Relaxed point defects in ZnCO3 (R-3c)

Each is one defect in a periodic cell, named by the atoms that it adds and removes. Nearby atoms may have rearranged, and its site needn't be the most stable one. Unless it was free, the lattice is the bulk crystal's, which may come from another functional.

One O vacancy (C22O65Zn22, charge +2), loosely relaxed in r2SCAN:
109
Lattice="-2.3253 -1.3425 9.9716 -9.3013 2.6851 -4.9858 2.3253 -9.3977 -4.9858" pbc="T T T"
Zn -6.913 -3.907 -7.602
O -3.078 -7.813 -6.27
O -7.98 -2.733 -6.256
C -7.449 -6.72 -6.231
C -2.421 -6.696 -6.228
O -3.077 -5.583 -6.206
O -5.294 -3.827 -6.201
O -7.436 -5.56 -6.126
Zn -6.975 -1.382 -5.037
Zn -4.549 -5.216 -4.805
O -5.945 -7.971 -3.914
O -5.893 -0.067 -3.853
C -4.654 -8.012 -3.807
O -3.993 -6.902 -3.767
O -6.321 -5.147 -3.752
O -8.653 -1.124 -3.755
O -1.282 -8.07 -3.731
C 0.003 -8.064 -3.69
O 0.648 -6.949 -3.715
O -1.657 -5.13 -3.717
O -8.259 -4.026 -3.716
C -6.967 -4.023 -3.731
C -2.258 -3.992 -3.692
O -6.324 -2.913 -3.734
C -9.296 -0.012 -3.746
O -8.653 1.114 -3.722
O 0.666 -9.181 -3.61
O -3.55 -3.953 -3.648
Zn -6.875 1.187 -2.69
Zn -6.977 -6.705 -2.491
Zn -2.317 -6.723 -2.478
Zn -4.643 -2.65 -2.453
O -5.292 -6.496 -1.268
C -4.644 -5.38 -1.251
O -5.285 -4.261 -1.254
O -7.64 -2.426 -1.253
C -6.998 -1.313 -1.279
O -5.71 -1.301 -1.294
O -7.648 -0.188 -1.288
O -9.816 1.518 -1.349
O -0.97 -9.397 -1.237
O -2.918 -8.284 -1.218
O -0.617 -6.532 -1.205
O -8.033 -5.389 -1.237
O -3.354 -5.384 -1.238
C 0.028 -5.41 -1.239
O -0.606 -4.294 -1.24
O -2.949 -2.459 -1.238
C -2.309 -1.343 -1.228
O -1.02 -1.335 -1.224
O -2.966 -0.228 -1.216
Zn -6.968 -4.048 -0.058
Zn -4.643 -8.049 -0.022
Zn -2.319 -4.045 -0.021
Zn -4.687 0.042 -0.044
Zn -9.253 -0.131 0.12
Zn -0.197 -7.976 0.2
O 0.676 -9.595 1.139
O -4.095 -1.559 1.149
O -8.63 -3.8 1.177
O -4.028 -3.788 1.23
C -9.281 -2.689 1.241
O -5.991 -2.717 1.216
C -4.709 -2.701 1.192
O -1.285 -2.697 1.233
O -6.354 0.265 1.229
O -6.328 -7.865 1.263
C -6.985 -6.753 1.301
O -3.679 -6.68 1.276
C -2.397 -6.687 1.307
O -6.37 -5.632 1.25
O -1.712 -5.599 1.271
O -8.619 -1.584 1.298
O -1.78 -7.826 1.358
O -8.281 -6.796 1.401
Zn -2.516 -1.427 2.308
Zn -2.38 -9.421 2.548
Zn -0.012 -5.363 2.511
Zn -4.674 -5.342 2.501
Zn -6.931 -1.338 2.515
O -2.958 -5.114 3.748
C -6.966 -4.047 3.746
C -2.309 -4.004 3.737
O -7.614 -2.938 3.707
O -2.944 -2.874 3.709
O -9.93 -1.103 3.739
O -5.234 -1.119 3.707
C -9.289 0.016 3.718
O -8 0.026 3.691
C -4.593 0.001 3.741
O -9.941 1.132 3.724
O -0.668 -9.185 3.764
C -0.023 -8.066 3.755
O -3.463 -8.049 3.761
O -0.664 -6.949 3.75
O -5.676 -4.048 3.761
O -1.018 -4.005 3.758
Zn -2.347 -6.719 4.979
Zn -4.604 -2.687 4.985
Zn -11.619 1.341 4.984
O -1.26 -5.374 6.236
O -6.268 -2.48 6.21
O -1.655 -2.429 6.213
C -6.926 -1.378 6.173
O -3.59 -1.312 6.237
C -2.31 -1.32 6.196
O -6.324 -0.243 6.207
O -3.92 -4.236 6.251
Zn -2.287 -4.016 7.504

One O vacancy (C22O65Zn22, charge +1, atomic moments summing to 0.6 μB), loosely relaxed in r2SCAN:
109
Lattice="-2.3253 -1.3425 9.9716 -9.3013 2.6851 -4.9858 2.3253 -9.3977 -4.9858" pbc="T T T"
Zn -6.97 -3.98 -7.509
O -3.06 -7.826 -6.262
C -7.069 -6.723 -6.242
C -2.408 -6.707 -6.233
O -7.576 -5.588 -6.212
O -3.061 -5.591 -6.211
O -5.292 -3.832 -6.201
O -8.01 -2.698 -6.239
Zn -6.974 -1.376 -5.019
Zn -4.581 -5.257 -4.842
O -5.944 -8.007 -3.837
C -4.656 -8.029 -3.783
O -3.998 -6.915 -3.771
O -5.905 -0.048 -3.818
O 0.644 -9.172 -3.707
O -1.296 -8.051 -3.742
C -0.007 -8.057 -3.73
O 0.638 -6.94 -3.735
O -6.319 -5.15 -3.746
O -1.671 -5.135 -3.727
O -8.257 -4.034 -3.731
C -6.967 -4.029 -3.736
O -3.576 -3.972 -3.671
C -2.283 -4.003 -3.703
O -6.323 -2.916 -3.736
O -8.648 -1.118 -3.745
C -9.294 -0.005 -3.739
O -8.646 1.117 -3.728
Zn -6.907 1.231 -2.646
Zn -6.99 -6.711 -2.491
Zn -2.329 -6.718 -2.48
Zn -4.651 -2.657 -2.457
O -5.301 -6.489 -1.258
O -7.631 -2.424 -1.251
C -6.987 -1.311 -1.265
O -5.697 -1.305 -1.269
O -7.635 -0.187 -1.283
O -9.924 1.551 -1.262
O -1.013 -9.401 -1.247
O -2.953 -8.285 -1.244
O -0.643 -6.496 -1.231
O -8.024 -5.374 -1.227
C -4.656 -5.371 -1.247
O -3.366 -5.373 -1.242
C 0 -5.377 -1.243
O -5.298 -4.253 -1.243
O -0.635 -4.257 -1.24
O -2.964 -2.456 -1.234
C -2.322 -1.339 -1.236
O -1.034 -1.334 -1.235
O -2.972 -0.221 -1.24
Zn -4.644 -8.05 -0.018
Zn -6.975 -4.022 -0.017
Zn -2.327 -4.036 -0.002
Zn -9.293 -0.056 0.038
Zn -4.655 0.018 -0.01
Zn -0.007 -0.001 0.004
Zn -0.07 -8.032 0.058
O 0.652 -9.606 1.227
O -8.648 -3.807 1.23
O -4.013 -3.8 1.241
C -9.297 -2.69 1.245
O -5.953 -2.694 1.233
C -4.665 -2.691 1.227
O -1.281 -2.687 1.246
O -4.03 -1.566 1.217
O -6.34 0.254 1.229
O -6.326 -7.847 1.27
O -1.711 -7.831 1.281
O -8.271 -6.755 1.333
C -6.98 -6.731 1.281
O -3.635 -6.708 1.257
C -2.346 -6.707 1.265
O -6.344 -5.616 1.254
O -1.691 -5.598 1.255
O -8.642 -1.577 1.254
Zn -2.394 -1.372 2.429
Zn -2.342 -9.402 2.516
Zn -4.644 -5.37 2.495
Zn -0.007 -5.367 2.494
Zn -6.954 -1.339 2.487
O -3.448 -8.055 3.742
O -0.656 -6.94 3.743
O -2.968 -5.144 3.745
C -6.968 -4.051 3.744
C -2.323 -4.028 3.74
O -1.034 -4.028 3.746
O -7.614 -2.939 3.716
O -2.962 -2.906 3.726
O -9.936 -1.112 3.735
O -5.273 -1.122 3.723
C -9.294 0.007 3.727
O -8.005 0.012 3.707
C -4.631 -0.003 3.733
O -9.944 1.122 3.743
O -0.659 -9.174 3.756
C -0.013 -8.057 3.753
O -5.679 -4.054 3.751
Zn -2.339 -6.722 4.983
Zn -4.616 -2.69 4.98
O -1.28 -5.374 6.236
O -3.954 -4.241 6.247
O -6.286 -2.474 6.215
O -1.67 -2.442 6.23
C -6.938 -1.367 6.191
O -3.608 -1.33 6.233
C -2.322 -1.328 6.227
O -6.323 -0.237 6.216
Zn -2.305 -4.014 7.49

One Zn vacancy (C22O66Zn21, charge -2), loosely relaxed in r2SCAN:
109
Lattice="-2.3253 -1.3425 9.9716 -9.3013 2.6851 -4.9858 2.3253 -9.3977 -4.9858" pbc="T T T"
Zn -7.001 -4.078 -7.523
O -2.981 -7.814 -6.248
C -6.972 -6.715 -6.193
O -5.684 -6.728 -6.173
C -2.332 -6.701 -6.246
O -7.603 -5.592 -6.176
O -5.292 -3.792 -6.201
O -8.007 -2.704 -6.247
Zn -4.659 -5.37 -4.98
Zn -6.99 -1.328 -4.982
O -1.316 -8.015 -3.784
O -1.679 -5.149 -3.754
C -2.32 -4.032 -3.758
O -8.662 -1.172 -3.766
C -4.648 -8.054 -3.741
C -0.008 -8.055 -3.712
O -4.003 -6.934 -3.74
O 0.625 -6.913 -3.748
O -6.329 -5.154 -3.704
O -8.26 -4.035 -3.739
C -6.971 -4.037 -3.724
O -3.613 -4.032 -3.742
O -6.329 -2.919 -3.73
O -3.99 -1.13 -3.744
C -9.277 -0.015 -3.703
O -5.923 -0.012 -3.717
O 0.614 -9.134 -3.594
O -8.648 1.059 -3.587
Zn -2.323 -6.734 -2.508
Zn -9.297 -2.687 -2.496
Zn -4.644 -2.683 -2.482
Zn -6.996 1.38 -2.528
Zn -7.026 -6.718 -2.425
O -1.075 -1.36 -1.415
O -1.039 -9.397 -1.252
O -5.275 -6.489 -1.257
O -0.644 -6.498 -1.254
C -4.635 -5.374 -1.253
O -3.344 -5.37 -1.256
C 0.006 -5.381 -1.262
O -0.635 -4.266 -1.271
C -2.32 -1.357 -1.294
O -2.993 -0.239 -1.253
O -2.978 -8.287 -1.25
O -8.014 -5.338 -1.241
O -5.28 -4.257 -1.248
O -7.61 -2.464 -1.234
O -3.01 -2.47 -1.224
C -6.969 -1.345 -1.228
O -5.679 -1.342 -1.235
O -7.61 -0.232 -1.217
O -9.953 1.575 -1.216
Zn -4.675 -8.071 0.002
Zn 0.001 -8.068 -0.006
Zn -6.984 -4.064 0.006
Zn -2.311 -3.992 -0.011
Zn -9.295 0.01 0
Zn -4.62 0.016 -0.005
O 0.659 -9.63 1.209
O -6.301 -7.818 1.25
O -1.684 -7.824 1.212
O -3.615 -6.713 1.231
C -2.325 -6.711 1.223
O -6.283 -5.586 1.22
O -1.684 -5.591 1.23
O -4.013 -3.798 1.242
C -4.658 -2.681 1.247
O -1.281 -2.717 1.238
O -8.65 -1.558 1.249
O -6.317 0.233 1.246
O -8.256 1.343 1.247
C -6.973 -6.699 1.291
O -8.658 -3.789 1.266
C -9.3 -2.674 1.257
O -5.949 -2.687 1.25
O -4.018 -1.565 1.252
O -8.218 -6.698 1.411
Zn -2.273 -1.335 2.422
Zn -2.302 -9.438 2.522
Zn -4.649 -5.371 2.48
Zn -6.97 -1.322 2.501
O -0.648 -9.114 3.579
O -9.907 1.078 3.588
O -3.371 -8.043 3.713
C -0.018 -8.04 3.697
O -5.303 -6.924 3.74
O -2.964 -5.138 3.725
O -5.68 -4.023 3.739
C -2.321 -4.019 3.719
O -1.032 -4.023 3.734
O -7.614 -2.906 3.75
O -2.964 -2.903 3.699
O -9.918 -1.143 3.743
O -5.292 -1.12 3.736
C -9.285 0 3.707
C -4.647 -0.001 3.736
O -0.634 -6.883 3.761
C -6.973 -4.024 3.754
O -7.977 -0.04 3.78
Zn -2.303 -6.727 4.979
Zn -4.632 -2.687 4.976
O -1.287 -5.352 6.242
O -4.002 -4.264 6.198
O -1.691 -2.464 6.171
C -6.962 -1.354 6.241
O -3.61 -1.327 6.168
C -2.322 -1.341 6.188
O -6.313 -0.241 6.243
Zn -2.29 -3.979 7.517

One Zn vacancy (C22O66Zn21, charge -1, atomic moments summing to 0.9 μB), loosely relaxed in r2SCAN:
109
Lattice="-2.3253 -1.3425 9.9716 -9.3013 2.6851 -4.9858 2.3253 -9.3977 -4.9858" pbc="T T T"
Zn -6.99 -4.064 -7.49
O -2.974 -7.819 -6.25
C -6.972 -6.715 -6.194
O -5.683 -6.726 -6.177
C -2.326 -6.706 -6.247
O -7.604 -5.592 -6.177
O -5.289 -3.787 -6.203
O -8.007 -2.695 -6.247
Zn -4.656 -5.369 -4.982
Zn -6.984 -1.331 -4.984
O -1.305 -8.022 -3.782
O -1.678 -5.153 -3.755
C -2.323 -4.036 -3.757
O -8.663 -1.161 -3.769
C -4.644 -8.057 -3.74
C 0.001 -8.062 -3.711
O -4.001 -6.939 -3.741
O 0.638 -6.926 -3.745
O -6.329 -5.148 -3.709
O -8.265 -4.033 -3.734
C -6.975 -4.033 -3.725
O -3.615 -4.037 -3.741
O -6.332 -2.916 -3.732
O -3.995 -1.124 -3.74
C -9.276 -0.006 -3.704
O -5.929 -0.008 -3.718
O 0.62 -9.144 -3.597
O -8.645 1.069 -3.588
Zn -7.013 -6.709 -2.456
Zn -2.329 -6.729 -2.502
Zn -9.297 -2.687 -2.496
Zn -4.65 -2.688 -2.488
Zn -6.991 1.378 -2.515
O -1.065 -1.362 -1.415
O -1.042 -9.396 -1.258
O -5.282 -6.49 -1.256
O -0.644 -6.491 -1.258
C -4.641 -5.374 -1.251
O -3.35 -5.37 -1.255
C 0.004 -5.375 -1.261
O -0.639 -4.26 -1.266
C -2.313 -1.357 -1.292
O -2.982 -8.285 -1.247
O -8.017 -5.351 -1.242
O -5.284 -4.257 -1.245
O -7.609 -2.466 -1.238
O -3.002 -2.466 -1.226
C -6.969 -1.346 -1.23
O -5.678 -1.346 -1.238
O -7.608 -0.232 -1.218
O -2.976 -0.237 -1.241
O -9.951 1.573 -1.216
Zn -4.667 -8.06 0.005
Zn -0.002 -8.064 -0.005
Zn -6.982 -4.057 0.002
Zn -2.317 -3.999 -0.008
Zn -9.293 0.006 0
Zn -4.628 0.006 -0.009
O 0.657 -9.629 1.211
O -6.318 -7.819 1.237
O -1.686 -7.824 1.214
O -3.616 -6.709 1.234
C -2.325 -6.709 1.226
O -6.292 -5.589 1.222
O -1.686 -5.589 1.234
O -4.01 -3.799 1.241
O -5.944 -2.687 1.248
C -4.652 -2.682 1.245
O -1.277 -2.707 1.235
O -4.013 -1.565 1.25
O -6.312 0.229 1.243
C -6.98 -6.698 1.288
O -8.657 -3.795 1.262
C -9.3 -2.68 1.257
O -8.651 -1.565 1.254
O -8.253 1.339 1.253
O -8.228 -6.694 1.411
Zn -2.28 -1.344 2.445
Zn -2.305 -9.434 2.512
Zn -4.646 -5.366 2.486
Zn -6.963 -1.33 2.493
O -0.649 -9.125 3.581
O -9.913 1.091 3.59
O -3.363 -8.047 3.714
C -0.019 -8.05 3.698
O -5.298 -6.931 3.736
O -2.961 -5.14 3.727
O -5.678 -4.018 3.739
C -2.318 -4.022 3.72
O -1.028 -4.024 3.728
O -2.963 -2.907 3.703
O -9.931 -1.128 3.74
O -5.293 -1.118 3.736
C -9.293 0.008 3.705
C -4.651 0.001 3.736
O -0.631 -6.894 3.764
C -6.97 -4.02 3.754
O -7.615 -2.903 3.751
O -7.988 -0.032 3.776
Zn -2.309 -6.723 4.981
Zn -4.634 -2.688 4.978
O -1.288 -5.359 6.243
O -4.004 -4.268 6.201
O -1.69 -2.464 6.173
C -6.967 -1.349 6.243
O -3.611 -1.329 6.174
C -2.322 -1.341 6.189
O -6.32 -0.235 6.246
Zn -2.302 -3.991 7.488

One C vacancy (C21O66Zn22, charge -4), loosely relaxed in r2SCAN:
109
Lattice="-2.3253 -1.3425 9.9716 -9.3013 2.6851 -4.9858 2.3253 -9.3977 -4.9858" pbc="T T T"
Zn -6.615 -4.906 -7.026
O -5.331 -6.225 -6.425
C -2.235 -6.733 -6.2
O -2.901 -7.804 -6.081
O -5.31 -3.69 -6.069
O -8.097 -2.626 -6.061
Zn -4.545 -5.444 -4.953
Zn -7.018 -1.312 -4.967
O 0.628 -9.159 -3.928
O 0.644 -6.927 -3.934
O -8.667 1.11 -3.907
C 0.016 -8.013 -3.836
O -5.92 -0.029 -3.85
C -4.62 -8.054 -3.679
O -5.9 -8.036 -3.717
O -1.278 -8.045 -3.678
O -1.664 -5.151 -3.708
O -6.341 -5.117 -3.706
O -3.607 -4.055 -3.737
C -6.976 -4.003 -3.684
C -2.311 -4.046 -3.731
O -6.335 -2.886 -3.701
O -8.674 -1.1 -3.665
O -3.968 -6.942 -3.624
O -8.264 -3.993 -3.641
Zn -6.974 -6.708 -2.557
Zn -2.283 -6.74 -2.452
Zn -4.636 -2.674 -2.534
Zn -9.284 -2.634 -2.455
Zn -7.913 1.462 -2.003
O 1.101 -8.22 -1.433
O -9.701 1.027 -1.391
O -5.304 -6.467 -1.259
C -9.273 -5.383 -1.308
O -7.982 -5.377 -1.292
O -0.686 -4.139 -1.26
O -7.549 -2.498 -1.256
O -2.967 -2.46 -1.31
O -5.601 -1.383 -1.276
C -2.33 -1.339 -1.307
O -1.047 -1.32 -1.325
O -2.985 -0.233 -1.314
O -3.043 -8.306 -1.243
O -0.779 -6.345 -1.178
C -4.659 -5.357 -1.241
O -3.372 -5.353 -1.22
C -0.055 -5.278 -1.183
O -5.295 -4.237 -1.242
C -6.889 -1.384 -1.217
O -7.512 -0.292 -1.081
Zn -4.664 -8.092 -0.001
Zn 0.015 -7.931 0.034
Zn -6.991 -4.057 0.029
Zn -2.37 -3.983 0.023
Zn -4.617 0.024 0.011
Zn -9.381 -0.076 0.054
O -6.318 -7.816 1.04
O -8.246 -6.693 1.055
C -6.949 -6.734 1.135
O -1.306 -2.683 1.091
O -4.035 -1.568 1.134
O 0.641 -9.657 1.235
O -1.671 -7.808 1.215
O -3.614 -6.717 1.225
C -2.329 -6.696 1.241
O -8.661 -3.8 1.157
O -4.037 -3.799 1.249
C -9.309 -2.723 1.234
O -5.967 -2.687 1.235
C -4.663 -2.659 1.209
C -0.049 -2.679 1.171
O -6.328 -5.591 1.28
O -1.699 -5.577 1.276
O -8.695 -1.568 1.258
O -6.302 0.228 1.293
Zn -2.328 -9.412 2.442
Zn -7.014 -1.351 2.443
Zn -4.689 -5.379 2.494
Zn -1.73 -0.589 2.954
O -0.605 -9.186 3.628
O -9.956 1.123 3.65
O -3.257 -8.113 3.676
O -0.612 -6.955 3.688
O -3.049 -5.216 3.74
O -5.708 -3.968 3.703
O -7.649 -2.834 3.703
O -9.947 -1.105 3.708
O -5.383 -1.147 3.714
C -9.309 0.012 3.688
O -8.024 0.014 3.681
O -5.113 -6.915 3.786
O -1.085 -4.219 3.804
C -2.366 -4.104 3.786
C -7.005 -3.948 3.757
C -4.726 -0.038 3.759
O -2.958 -2.987 3.854
O -3.469 -0.042 3.856
Zn -2.294 -6.719 4.946
Zn -4.638 -2.687 4.932
O -4.013 -4.267 6.222
O -6.3 -2.479 6.196
C -6.987 -1.368 6.178
O -3.63 -1.352 6.223
C -2.338 -1.358 6.246
O -6.324 -0.248 6.208
O -1.304 -5.406 6.264
O -1.712 -2.482 6.298
Zn -2.317 -4.041 7.472
Zn -2.327 -1.338 9.92

One C vacancy (C21O66Zn22, charge -3, atomic moments summing to 0.9 μB), loosely relaxed in r2SCAN:
109
Lattice="-2.3253 -1.3425 9.9716 -9.3013 2.6851 -4.9858 2.3253 -9.3977 -4.9858" pbc="T T T"
Zn -6.649 -4.823 -7.067
O -5.449 -6.253 -6.356
C -2.283 -6.725 -6.213
O -2.943 -7.804 -6.107
O -5.285 -3.721 -6.107
O -8.055 -2.662 -6.099
Zn -6.996 -1.325 -4.983
Zn -4.57 -5.423 -4.922
O 0.628 -9.162 -3.907
O 0.643 -6.932 -3.905
O -8.66 1.11 -3.889
C 0.006 -8.017 -3.836
O -5.925 -0.029 -3.842
C -4.626 -8.054 -3.685
O -5.908 -8.039 -3.717
O -1.286 -8.047 -3.696
O -1.672 -5.154 -3.73
O -6.345 -5.122 -3.704
O -8.266 -3.994 -3.656
C -6.976 -4.005 -3.689
O -3.608 -4.042 -3.733
C -2.313 -4.043 -3.737
O -6.331 -2.892 -3.708
O -8.662 -1.107 -3.692
O -3.972 -6.942 -3.635
Zn -6.965 -6.709 -2.538
Zn -2.289 -6.732 -2.453
Zn -4.639 -2.669 -2.513
Zn -9.29 -2.636 -2.461
Zn -7.827 1.437 -2.062
O 1.15 -8.304 -1.383
C -9.284 -5.375 -1.299
O -7.994 -5.374 -1.282
O -0.664 -4.19 -1.261
O -7.562 -2.497 -1.26
O -2.962 -2.463 -1.301
O -5.623 -1.369 -1.274
C -2.326 -1.342 -1.298
O -1.041 -1.33 -1.316
O -2.981 -0.235 -1.301
O -9.671 1.131 -1.348
O -3.039 -8.3 -1.242
O -5.297 -6.472 -1.246
O -0.719 -6.406 -1.214
C -4.652 -5.36 -1.237
O -3.362 -5.357 -1.225
C -0.018 -5.319 -1.205
O -5.289 -4.241 -1.239
C -6.908 -1.383 -1.227
O -1.131 -9.415 -1.145
O -7.551 -0.292 -1.112
Zn -4.668 -8.092 0.014
Zn -6.986 -4.045 0.031
Zn -2.357 -3.985 0.021
Zn -4.63 0.019 0.003
Zn 0.01 -7.964 0.068
Zn -9.371 -0.06 0.075
O -6.325 -7.821 1.091
O -8.249 -6.698 1.083
C -6.948 -6.728 1.147
O -1.296 -2.679 1.113
O -4.023 -1.561 1.145
O 0.643 -9.652 1.245
O -1.68 -7.815 1.227
O -3.613 -6.709 1.228
C -2.328 -6.697 1.238
O -8.659 -3.804 1.164
O -4.022 -3.792 1.248
C -9.303 -2.723 1.227
O -5.955 -2.684 1.236
C -4.652 -2.654 1.213
C -0.036 -2.688 1.167
O -6.325 -5.59 1.265
O -1.686 -5.584 1.254
O -8.685 -1.571 1.254
O -6.312 0.227 1.282
Zn -7.005 -1.355 2.447
Zn -2.348 -9.403 2.467
Zn -4.671 -5.366 2.489
Zn -1.82 -0.673 2.893
O -0.62 -9.177 3.645
O -3.306 -8.089 3.692
O -5.193 -6.916 3.749
O -0.624 -6.945 3.692
O -3.018 -5.185 3.731
C -6.986 -3.962 3.745
O -5.693 -3.973 3.706
O -7.638 -2.855 3.701
O -9.945 -1.109 3.71
O -5.367 -1.139 3.718
C -9.306 0.007 3.697
O -8.021 0.009 3.692
O -9.952 1.121 3.669
C -2.355 -4.062 3.767
O -1.066 -4.137 3.765
O -2.954 -2.947 3.834
C -4.722 -0.027 3.757
Zn -4.637 -2.687 4.946
Zn -2.299 -6.716 4.954
O -1.299 -5.396 6.241
O -4.006 -4.269 6.224
O -6.304 -2.478 6.204
C -6.99 -1.367 6.185
O -3.631 -1.344 6.229
O -6.329 -0.247 6.216
O -1.714 -2.478 6.293
C -2.341 -1.353 6.251
Zn -2.316 -4.055 7.475
Zn -2.329 -1.339 9.909

One interstitial O atom (C22O67Zn22, charge -2), loosely relaxed in r2SCAN:
111
Lattice="-2.3253 -1.3425 9.9716 -9.3013 2.6851 -4.9858 2.3253 -9.3977 -4.9858" pbc="T T T"
Zn -6.803 -3.95 -7.383
O -2.968 -7.854 -6.212
C -6.987 -6.713 -6.212
O -5.698 -6.722 -6.226
C -2.318 -6.736 -6.209
O -7.621 -5.597 -6.19
O -2.957 -5.622 -6.21
O -8.019 -2.7 -6.222
O -5.235 -3.83 -6.127
Zn -6.804 -1.322 -5.064
Zn -4.658 -5.317 -4.967
O -4.022 -6.967 -3.754
O -8.624 -1.113 -3.78
C -9.283 -0.011 -3.752
O -5.933 0.087 -3.76
C -4.668 -8.081 -3.747
O -1.248 -8.078 -3.677
C 0.045 -8.068 -3.668
O 0.69 -6.958 -3.707
O -6.382 -5.157 -3.711
O -1.575 -5.244 -3.715
O -8.341 -4.081 -3.743
C -7.048 -4.051 -3.71
O -6.459 -2.92 -3.662
O -8.66 1.12 -3.738
O 0.698 -9.182 -3.62
C -2.268 -4.152 -3.641
O -3.535 -4.261 -3.502
O -3.965 -0.719 -3.029
Zn -4.612 -2.625 -2.747
Zn -7.004 -6.732 -2.507
Zn -2.329 -6.748 -2.499
Zn -7.008 1.353 -2.484
O -2.981 -8.291 -1.261
O -5.308 -6.492 -1.29
O -8.035 -5.381 -1.284
C -4.643 -5.377 -1.259
O -5.258 -4.257 -1.307
O -7.666 -2.449 -1.277
C -7.008 -1.334 -1.261
O -7.664 -0.214 -1.263
O -0.652 -6.505 -1.223
O -3.355 -5.434 -1.174
C 0.002 -5.392 -1.233
O -0.65 -4.275 -1.239
O -2.951 -2.424 -1.187
O -0.978 -1.372 -1.214
O -5.735 -1.332 -1.246
O -9.964 1.566 -1.228
C -2.273 -1.338 -1.122
O -2.832 -0.194 -0.948
Zn -6.955 -4.008 -0.059
Zn -0.036 -8.08 -0.011
Zn -4.697 -8.022 -0.049
Zn -2.333 -4.034 -0.019
Zn -9.318 -0.009 -0.009
Zn -4.644 -0.034 0.012
Zn -0.02 0 0.02
O -5.917 -2.624 1.032
O -6.354 -5.621 1.105
O -8.691 -3.824 1.1
O 0.584 -9.656 1.247
O -6.373 -7.834 1.239
O -1.714 -7.826 1.248
O -8.301 -6.706 1.245
C -7.012 -6.715 1.195
O -4.002 -3.782 1.155
C -9.314 -2.703 1.173
C -4.643 -2.671 1.167
O -8.677 -1.585 1.167
O -8.286 1.33 1.231
O -3.636 -6.692 1.286
C -2.347 -6.705 1.268
O -1.693 -5.592 1.261
O -1.273 -2.712 1.257
O -3.998 -1.553 1.303
O -6.351 0.2 1.251
Zn -2.37 -9.455 2.482
Zn -4.705 -5.376 2.454
Zn 0.002 -5.361 2.457
Zn -6.993 -1.457 2.469
Zn -2.339 -1.365 2.507
O -5.686 -3.941 3.247
O -7.782 -2.942 3.461
O -0.665 -9.188 3.723
C -0.021 -8.07 3.708
O -0.667 -6.956 3.698
C -2.332 -4.06 3.746
O -1.042 -4.045 3.721
O -9.957 -1.1 3.725
C -9.312 0.015 3.712
O -8.03 0.02 3.688
O -9.967 1.132 3.726
O -3.354 -8.099 3.764
O -2.97 -5.172 3.763
O -2.97 -2.935 3.76
O -5.337 -1.123 3.766
C -4.68 -0.022 3.756
O -3.388 -0.035 3.778
C -6.88 -3.937 3.926
Zn -4.727 -2.846 4.876
Zn -2.29 -6.769 4.99
O -6.536 -3.57 5.194
O -1.304 -5.39 6.225
O -1.707 -2.487 6.223
O -3.663 -1.409 6.233
C -2.376 -1.383 6.227
O -6.378 -0.015 6.229
O -4.002 -4.353 6.294
C -6.984 -1.15 6.446
Zn -2.322 -4.051 7.49

One interstitial O atom (C22O67Zn22, charge -1, atomic moments summing to 0.9 μB), loosely relaxed in r2SCAN:
111
Lattice="-2.3253 -1.3425 9.9716 -9.3013 2.6851 -4.9858 2.3253 -9.3977 -4.9858" pbc="T T T"
Zn -6.92 -4.019 -7.451
O -2.984 -7.805 -6.196
C -6.998 -6.724 -6.216
O -5.712 -6.72 -6.222
C -2.339 -6.689 -6.196
O -7.649 -5.614 -6.21
O -5.352 -3.847 -6.24
O -8.03 -2.689 -6.221
Zn -4.666 -5.283 -4.984
Zn -6.907 -1.339 -5.006
O 0.657 -9.174 -3.693
C -4.665 -8.054 -3.732
C 0.017 -8.055 -3.695
O -1.273 -8.047 -3.693
O -4.019 -6.938 -3.743
O 0.669 -6.943 -3.703
O -1.621 -5.213 -3.673
O -6.343 -5.145 -3.733
O -8.27 -4.022 -3.739
C -6.979 -4.022 -3.73
O -6.33 -2.912 -3.717
O -8.644 -1.121 -3.741
C -9.296 -0.009 -3.729
O -5.957 0.059 -3.727
O -8.666 1.113 -3.733
C -2.287 -4.109 -3.55
O -4.004 -1.003 -3.486
O -3.552 -4.185 -3.371
Zn -6.977 -6.707 -2.489
Zn -2.348 -6.744 -2.455
Zn -4.646 -2.681 -2.479
Zn -7.001 1.36 -2.467
O -5.291 -6.533 -1.288
O -8.037 -5.357 -1.281
O -5.281 -4.298 -1.259
O -7.628 -2.438 -1.288
C -6.991 -1.316 -1.279
O -5.708 -1.283 -1.312
O -2.985 -8.314 -1.232
O -0.661 -6.497 -1.198
C -4.646 -5.413 -1.223
C -0.01 -5.383 -1.211
O -0.657 -4.264 -1.202
O -2.98 -2.419 -1.176
C -2.321 -1.317 -1.182
O -1.03 -1.335 -1.21
O -7.653 -0.207 -1.245
O -2.945 -0.188 -1.156
O -9.97 1.552 -1.232
O -3.362 -5.447 -1.117
Zn -4.679 -8.076 -0.01
Zn -0.01 -8.061 0.005
Zn -6.967 -4.015 -0.031
Zn -2.328 -4.033 0.008
Zn -9.305 -0.001 0.015
Zn -4.664 0.029 0.031
Zn -0.021 -0.005 0.01
O -5.897 -2.549 0.943
O -6.341 -5.672 1.032
O -4 -3.737 1.149
C -4.626 -2.617 1.121
O -6.362 -7.872 1.241
C -7.005 -6.752 1.163
O -8.295 -6.741 1.214
O -8.652 -3.807 1.193
C -9.295 -2.693 1.224
O -8.654 -1.574 1.22
O -8.281 1.348 1.247
O 0.627 -9.627 1.261
O -1.69 -7.835 1.262
O -3.626 -6.731 1.292
C -2.335 -6.72 1.281
O -1.699 -5.601 1.292
O -1.285 -2.71 1.275
O -3.976 -1.505 1.264
O -6.347 0.225 1.27
Zn -4.653 -5.398 2.433
Zn -2.353 -9.394 2.526
Zn -0.011 -5.358 2.497
Zn -6.983 -1.438 2.505
Zn -2.341 -1.361 2.506
O -5.92 -3.973 2.826
O -0.666 -9.164 3.742
C -0.021 -8.047 3.729
O -0.666 -6.93 3.739
C -6.937 -4.033 3.749
O -7.692 -2.888 3.715
O -9.963 -1.108 3.737
C -9.314 0.007 3.729
O -8.03 0 3.721
O -9.964 1.124 3.73
O -3.375 -8.044 3.779
O -5.308 -6.913 3.764
O -3.02 -5.148 3.765
C -2.377 -4.031 3.766
O -1.087 -4.028 3.758
O -3.024 -2.915 3.779
O -5.312 -1.15 3.778
C -4.666 -0.034 3.767
O -3.377 -0.031 3.775
O -6.004 -4.09 4.756
Zn -2.327 -6.721 5.017
Zn -4.666 -2.681 5.09
O -1.283 -5.38 6.239
O -1.696 -2.462 6.243
C -6.997 -1.271 6.335
O -3.63 -1.348 6.268
C -2.338 -1.347 6.251
O -6.353 -0.146 6.277
O -3.991 -4.323 6.385
Zn -2.311 -4.047 7.518
